Relaxed structures from a DFT study of Mg in place of Li at the 180° domain wall on (11-20) in R3c LiNbO3

They can include metastable forms and reference structures, such as a clean host or a free molecule. Learned potentials proposed many of the starting structures, and made any amorphous part.

The defect with the wall at one place (Li43MgNb44O132, charge +1), relaxed in r2SCAN+rVV10:
220
Lattice="9.2254 2.9541 0 -9.2254 5.9081 0 4.6119 1.4767 28.1051" pbc="T T T"
O -1.56 2.262 0.289
O 3.054 4.9 0.336
O -6.173 5.214 0.289
O -1.558 7.854 0.337
O 3.149 2.048 0.622
O -1.463 5.002 0.622
Nb 4.097 3.543 1.24
Nb -0.515 6.497 1.24
Nb -2.81 3.521 1.302
Li 0.186 3.572 1.32
Li 7.059 3.584 1.292
Nb -7.424 6.476 1.302
Li -4.427 6.527 1.32
Li 2.446 6.537 1.292
O 5.475 4.985 1.952
O 0.863 7.939 1.952
O 5.45 2.273 2.206
O 0.837 5.227 2.207
O 0.874 1.932 2.258
O -3.739 4.886 2.258
O -1.424 3.402 2.821
O -6.037 6.356 2.82
O 3.187 3.763 2.925
O -1.426 6.718 2.925
O 7.779 3.513 3.163
O 3.167 6.466 3.163
Nb -0.532 2.045 3.824
Li 2.492 2.088 3.812
Nb -5.144 5 3.823
Li -2.119 5.042 3.812
Nb 1.77 4.997 3.827
Li 4.762 4.985 3.826
Li 0.151 7.938 3.828
Nb -2.841 7.95 3.826
O 0.883 3.488 4.497
O -3.73 6.443 4.497
O 0.87 0.771 4.729
O -3.743 3.725 4.728
O 5.506 3.392 4.836
O 0.896 6.345 4.837
O 3.198 4.885 5.401
O -1.416 7.841 5.399
O -1.42 2.267 5.473
O -6.034 5.223 5.472
O 3.182 2.022 5.722
O -1.43 4.974 5.72
Nb 1.761 0.583 6.377
Nb -2.852 3.537 6.376
Li 0.158 3.538 6.377
Nb 4.079 3.539 6.367
Li 7.077 3.546 6.372
Li -4.45 6.493 6.38
Nb -0.541 6.496 6.371
Li 2.465 6.503 6.367
O 5.504 4.973 7.049
O 0.89 7.927 7.049
O 5.494 2.249 7.296
O 0.878 5.201 7.299
O 0.883 1.921 7.381
O -3.728 4.873 7.38
O -1.424 3.403 7.955
O 3.197 3.74 8.036
O -6.037 6.36 7.952
O -1.417 6.688 8.031
O 7.804 3.503 8.277
O 3.188 6.456 8.274
Nb -0.544 2.068 8.93
Li 2.474 2.072 8.924
Nb 6.381 2.056 8.937
Nb -5.162 5.023 8.931
Li -2.158 5.025 8.911
Nb 1.779 5.002 8.924
Li 4.775 5.007 8.931
Li 0.164 7.972 8.935
O 0.89 3.494 9.608
O -3.727 6.443 9.605
O 5.51 3.403 9.933
O 10.11 3.734 9.861
O 0.91 6.361 9.94
O 5.484 6.678 9.855
O 3.208 4.875 10.502
O -1.397 7.828 10.484
O 7.8 5.213 10.604
O 3.184 8.162 10.596
O 3.192 2.015 10.83
O -1.44 4.964 10.81
Nb -0.526 6.455 11.435
Li 0.203 3.543 11.497
Nb 4.083 3.537 11.485
Li 7.104 3.504 11.494
Nb 11.02 3.546 11.485
Li -4.416 6.502 11.503
Li 2.459 6.474 11.485
Nb 6.378 6.461 11.479
O 5.485 4.978 12.18
O 0.88 7.952 12.201
O 5.511 2.271 12.396
O 0.877 5.231 12.413
O 0.889 1.921 12.507
O -3.716 4.873 12.507
O -1.427 3.43 13.067
O 3.154 3.747 13.12
O -6.027 6.364 13.07
O -1.405 6.743 13.109
O 7.821 3.51 13.389
O 3.161 6.463 13.375
Li 2.494 2.085 14.007
Li -2.105 5.097 13.991
Nb 8.716 5.071 14.043
Nb 4.12 7.948 14.021
Mg 0.057 7.992 14.045
Nb 6.348 2.099 14.09
Nb 1.805 5.021 14.082
Li 4.75 5.057 14.053
O 0.852 3.509 14.715
O -3.753 6.482 14.714
O 5.357 3.429 15.003
O 9.98 3.705 15.012
O 0.762 6.37 14.999
O 5.35 6.691 15.041
O 3.084 4.854 15.621
O -1.459 7.819 15.553
O 7.684 5.181 15.669
O 3.076 8.138 15.661
O -1.638 5.074 15.945
O 2.969 2.118 15.956
Li 8.284 3.547 16.632
Li 3.662 6.503 16.622
Nb 6.627 6.549 16.583
Nb 2.037 9.487 16.59
Li 1.323 3.537 16.665
Nb 4.292 3.613 16.68
Li -3.335 6.497 16.677
Nb -0.324 6.535 16.716
O 5.266 5.089 17.295
O 0.657 8.03 17.287
O 9.888 4.834 17.53
O 5.28 7.796 17.544
O 5.243 2.227 17.581
O 0.64 5.163 17.576
O -1.695 6.683 18.139
O 2.927 3.722 18.16
O 7.551 6.318 18.254
O 2.94 9.27 18.259
O 7.558 3.615 18.49
O 2.945 6.566 18.493
Li 3.61 2.083 19.167
Nb 6.615 2.163 19.187
Li -1.007 5.028 19.184
Nb 2.027 5.097 19.19
Li 5.97 5.099 19.178
Nb 8.964 5.074 19.166
Li 1.351 8.043 19.18
Nb 4.349 8.021 19.183
O 0.631 3.626 19.829
O -3.983 6.577 19.832
O 5.235 3.389 20.058
O 0.618 6.337 20.051
O 9.838 3.728 20.166
O 5.225 6.676 20.172
O 7.536 5.195 20.73
O 2.921 8.147 20.732
O 2.94 4.872 20.8
O -1.676 7.818 20.786
O 2.926 2.146 21.049
O -1.689 5.098 21.052
Li 1.345 3.566 21.736
Li 8.279 3.586 21.714
Li -3.259 6.517 21.734
Nb -0.267 6.531 21.738
Li 3.666 6.542 21.723
Nb 6.661 6.534 21.727
Nb 2.044 9.494 21.724
Nb 4.342 3.577 21.752
O 5.244 5.09 22.388
O 0.628 8.047 22.381
O 9.85 4.853 22.635
O 5.236 7.805 22.636
O 5.234 2.23 22.692
O 0.621 5.187 22.691
O 2.924 3.727 23.258
O -1.689 6.683 23.256
O 7.555 6.348 23.377
O 2.94 9.301 23.372
O 7.547 3.627 23.6
O 2.934 6.581 23.601
Li 3.658 2.13 24.279
Li 5.938 5.034 24.298
Li -0.954 5.088 24.274
Nb 2.041 5.085 24.283
Nb 8.957 5.074 24.284
Nb -2.566 8.035 24.281
Li 1.323 7.99 24.293
Nb 4.344 8.03 24.282
O 0.653 3.606 24.937
O -3.961 6.562 24.937
O 5.245 3.351 25.172
O 0.633 6.304 25.172
O 9.852 3.717 25.282
O 5.239 6.672 25.283
O 7.553 5.184 25.841
O 2.94 8.138 25.841
O 2.985 4.844 25.89
O -1.626 7.798 25.891
O 12.182 5.087 26.148
O 7.57 8.041 26.146
Li 1.372 3.529 26.81
Li 8.249 3.546 26.782
Li -3.243 6.484 26.81
Li 3.635 6.501 26.781
Nb 6.627 6.553 26.802
Nb 2.015 9.506 26.804
Nb 4.334 3.57 26.866
Nb -0.281 6.523 26.87
O 5.283 5.066 27.477
O 0.671 8.019 27.477
O 5.382 2.215 27.761
O 9.994 4.852 27.809
O 0.769 5.168 27.761
O 5.382 7.807 27.81

The defect with the wall at one place (Li43MgNb44O132, charge +1), relaxed in r2SCAN+rVV10:
220
Lattice="9.2254 2.9541 0 -9.2254 5.9081 0 4.6119 1.4767 28.1051" pbc="T T T"
O -1.561 2.262 0.292
O 3.058 4.898 0.335
O -6.173 5.214 0.292
O -1.553 7.852 0.336
O 3.152 2.048 0.623
O -1.461 5.003 0.622
Nb 4.098 3.542 1.246
Nb -0.511 6.494 1.246
Nb -2.807 3.52 1.302
Li 0.188 3.571 1.321
Li 7.064 3.584 1.295
Nb -7.424 6.477 1.301
Li -4.426 6.526 1.323
Li 2.451 6.537 1.295
O 5.476 4.984 1.952
O 0.864 7.939 1.953
O 5.454 2.274 2.206
O 0.841 5.227 2.206
O 0.878 1.933 2.259
O -3.734 4.886 2.259
O -1.42 3.4 2.821
O -6.034 6.354 2.819
O 3.188 3.761 2.926
O -1.424 6.716 2.926
O 7.783 3.51 3.164
O 3.17 6.463 3.164
Nb -0.527 2.043 3.824
Li 2.493 2.084 3.813
Nb -5.141 4.998 3.822
Li -2.118 5.038 3.814
Nb 1.771 4.999 3.831
Li 4.767 4.987 3.828
Li 0.156 7.941 3.83
Nb -2.84 7.951 3.828
O 0.885 3.49 4.498
O -3.727 6.444 4.497
O 0.876 0.771 4.727
O -3.737 3.724 4.727
O 5.506 3.392 4.837
O 0.896 6.345 4.838
O 3.198 4.885 5.403
O -1.416 7.84 5.403
O -1.415 2.263 5.472
O -6.028 5.219 5.47
O 3.187 2.023 5.72
O -1.424 4.974 5.72
Nb 1.766 0.582 6.379
Nb -2.846 3.535 6.376
Li 0.157 3.534 6.381
Nb 4.08 3.54 6.369
Li 7.082 3.547 6.375
Li -4.452 6.487 6.381
Nb -0.54 6.496 6.375
Li 2.469 6.505 6.372
O 5.509 4.968 7.048
O 0.895 7.923 7.047
O 5.493 2.246 7.298
O 0.88 5.2 7.304
O 0.891 1.919 7.376
O -3.72 4.872 7.373
O -1.416 3.398 7.949
O -6.028 6.354 7.945
O 3.202 3.739 8.041
O -1.41 6.687 8.04
O 7.807 3.492 8.279
O 3.191 6.446 8.278
Nb -0.541 2.061 8.933
Li 2.483 2.064 8.925
Nb 6.381 2.054 8.933
Nb -5.154 5.016 8.931
Li -2.15 5.015 8.915
Nb 1.782 4.997 8.925
Li 4.79 5.006 8.93
Li 0.179 7.97 8.928
O 0.897 3.488 9.605
O -3.718 6.439 9.603
O 10.119 3.723 9.849
O 5.496 6.671 9.844
O 5.51 3.394 9.94
O 0.909 6.353 9.952
O 3.205 4.872 10.521
O -1.403 7.829 10.507
O 7.813 5.208 10.593
O 3.195 8.156 10.585
O 3.207 2.013 10.833
O -1.424 4.965 10.817
Nb -0.523 6.467 11.437
Li 0.174 3.521 11.491
Nb 4.089 3.542 11.49
Li 7.114 3.531 11.504
Nb 11.018 3.557 11.483
Li -4.434 6.483 11.503
Li 2.481 6.497 11.489
Nb 6.371 6.478 11.488
O 5.507 4.961 12.178
O 0.903 7.935 12.201
O 5.522 2.25 12.408
O 0.893 5.201 12.418
O 0.907 1.925 12.482
O -3.703 4.877 12.481
O -1.404 3.406 13.048
O -6.003 6.34 13.048
O -1.361 6.715 13.149
O 3.195 3.716 13.153
O 7.861 3.479 13.406
O 3.191 6.438 13.382
Li -2.14 5.015 14.042
Nb 1.803 4.983 14.047
Li 2.474 2.011 14.052
Nb 6.368 2.05 14.066
Li 4.806 5.03 14.08
Nb 8.7 5.059 14.064
Nb 4.086 7.945 14.054
Mg 0.124 7.976 14.072
O 0.875 3.492 14.733
O -3.73 6.455 14.727
O 10.114 3.723 14.942
O 0.893 6.363 15.031
O 5.496 6.708 14.959
O 5.507 3.399 15.066
O 3.189 4.884 15.62
O -1.369 7.83 15.579
O 7.76 5.229 15.68
O 3.149 8.183 15.669
O 3.16 2.036 15.928
O -1.451 4.985 15.927
Nb 4.093 3.523 16.613
Li 0.138 3.582 16.601
Li 7.124 3.557 16.555
Li -4.469 6.538 16.596
Li 2.481 6.524 16.556
Nb 6.391 6.503 16.648
Nb 11.029 3.556 16.675
Nb -0.522 6.437 16.671
O 0.839 7.96 17.25
O 5.447 5.007 17.265
O 9.959 4.899 17.544
O 5.344 2.266 17.588
O 0.741 5.225 17.563
O 5.347 7.853 17.553
O 3.049 3.709 18.229
O 7.684 6.342 18.18
O -1.58 6.656 18.231
O 3.068 9.298 18.177
O 7.578 3.6 18.508
O 2.958 6.559 18.51
Li 3.647 2.068 19.199
Nb 6.595 2.149 19.168
Li -0.97 5.013 19.222
Li 5.918 5.041 19.223
Nb 2.022 5.078 19.175
Nb 8.918 5.086 19.198
Li 1.304 7.985 19.224
Nb 4.319 8.025 19.207
O 0.647 3.619 19.838
O -3.976 6.566 19.849
O 5.261 3.374 20.096
O 9.851 3.719 20.149
O 0.644 6.318 20.084
O 5.237 6.663 20.154
O 7.537 5.207 20.71
O 2.921 8.161 20.706
O 2.943 4.864 20.811
O -1.677 7.8 20.805
O 2.935 2.145 21.051
O -1.679 5.09 21.059
Li 1.344 3.597 21.742
Li 8.249 3.573 21.71
Nb 11.253 3.61 21.723
Li -3.254 6.547 21.737
Li 3.638 6.537 21.72
Nb -0.276 6.554 21.74
Nb 6.643 6.559 21.738
Nb 4.335 3.591 21.765
O 5.247 5.096 22.398
O 0.632 8.056 22.389
O 9.85 4.858 22.626
O 5.236 7.808 22.626
O 5.225 2.236 22.712
O 0.609 5.197 22.712
O 2.915 3.723 23.268
O -1.696 6.677 23.272
O 7.555 6.344 23.369
O 2.942 9.298 23.36
O 7.549 3.626 23.599
O 2.935 6.581 23.599
Li 3.661 2.13 24.277
Li 5.942 5.036 24.303
Li -0.947 5.089 24.27
Nb 2.032 5.09 24.279
Nb 8.956 5.072 24.289
Nb -2.568 8.036 24.282
Li 1.327 7.994 24.294
Nb 4.338 8.032 24.288
O 0.647 3.604 24.94
O -3.966 6.561 24.94
O 5.247 3.356 25.178
O 0.635 6.311 25.179
O 9.854 3.717 25.278
O 5.241 6.675 25.278
O 7.553 5.186 25.835
O 2.941 8.141 25.834
O 2.979 4.844 25.892
O -1.631 7.8 25.898
O 12.184 5.086 26.147
O 7.572 8.041 26.145
Li 1.372 3.534 26.81
Li 8.243 3.548 26.784
Nb 11.24 3.603 26.811
Li -3.243 6.49 26.812
Li 3.628 6.501 26.78
Nb 6.627 6.558 26.806
Nb 4.33 3.576 26.864
Nb -0.282 6.527 26.871
O 5.283 5.07 27.476
O 0.673 8.022 27.479
O 5.379 2.22 27.765
O 9.997 4.852 27.806
O 0.768 5.172 27.765
O 5.385 7.808 27.808
